Relaxed point defects in Hf9N10 (C2/m)

Each is one defect in a periodic cell, named by the atoms that it adds and removes. Nearby atoms may have rearranged, and its site needn't be the most stable one. Unless it was free, the lattice is the bulk crystal's, which may come from another functional.

One interstitial He atom (HeHf27N30), relaxed in r2SCAN with the lattice free:
58
Lattice="7.3656 0 -5.1906 -0.935 -7.9502 -5.2107 -0.935 7.9502 -5.2107" pbc="T T T"
He 5.496 0 -15.58
N 3.592 0 -14.24
Hf 4.578 -1.524 -12.974
Hf 1.813 0 -12.986
Hf 4.578 1.524 -12.974
N 5.52 -3.165 -11.656
N 2.699 -1.643 -11.741
N 0.034 0 -11.73
N 5.553 0 -11.707
N 2.699 1.643 -11.741
N 5.52 3.165 -11.656
Hf 6.431 -4.844 -10.37
Hf 3.664 -3.1 -10.376
Hf 0.902 -1.542 -10.383
Hf 6.431 -1.539 -10.37
Hf 0.902 1.542 -10.383
Hf 6.431 1.539 -10.37
Hf 3.664 3.1 -10.376
Hf 6.431 4.844 -10.37
N 4.573 -4.787 -9.093
N 1.808 -3.165 -9.098
N 1.808 3.165 -9.098
N 4.573 4.787 -9.093
N -0.898 -1.655 -9.016
N 4.628 -1.642 -9.014
N 1.775 0 -9.046
N 4.628 1.642 -9.014
N -0.898 1.655 -9.016
Hf 2.748 -4.722 -7.775
Hf -0.017 -3.228 -7.78
Hf 5.513 -3.228 -7.77
Hf 2.748 -1.522 -7.775
Hf -0.015 0 -7.776
Hf 5.511 0 -7.774
Hf 2.748 1.522 -7.775
Hf -0.017 3.228 -7.78
Hf 5.513 3.228 -7.77
Hf 2.748 4.722 -7.775
N 0.923 -4.787 -6.457
N 3.688 -3.165 -6.452
N 6.393 -1.655 -6.534
N 0.868 -1.642 -6.536
N 3.721 0 -6.504
N 0.868 1.642 -6.536
N 6.393 1.655 -6.534
N 3.688 3.165 -6.452
N 0.923 4.787 -6.457
Hf 1.832 -3.1 -5.174
Hf 4.593 -1.541 -5.167
Hf 4.593 1.541 -5.167
Hf 1.832 3.1 -5.174
N -0.025 -3.165 -3.894
N -0.025 3.165 -3.894
N 2.797 -1.643 -3.809
N -0.057 0 -3.843
N 2.797 1.643 -3.809
Hf 0.917 -1.524 -2.576
Hf 0.917 1.524 -2.576
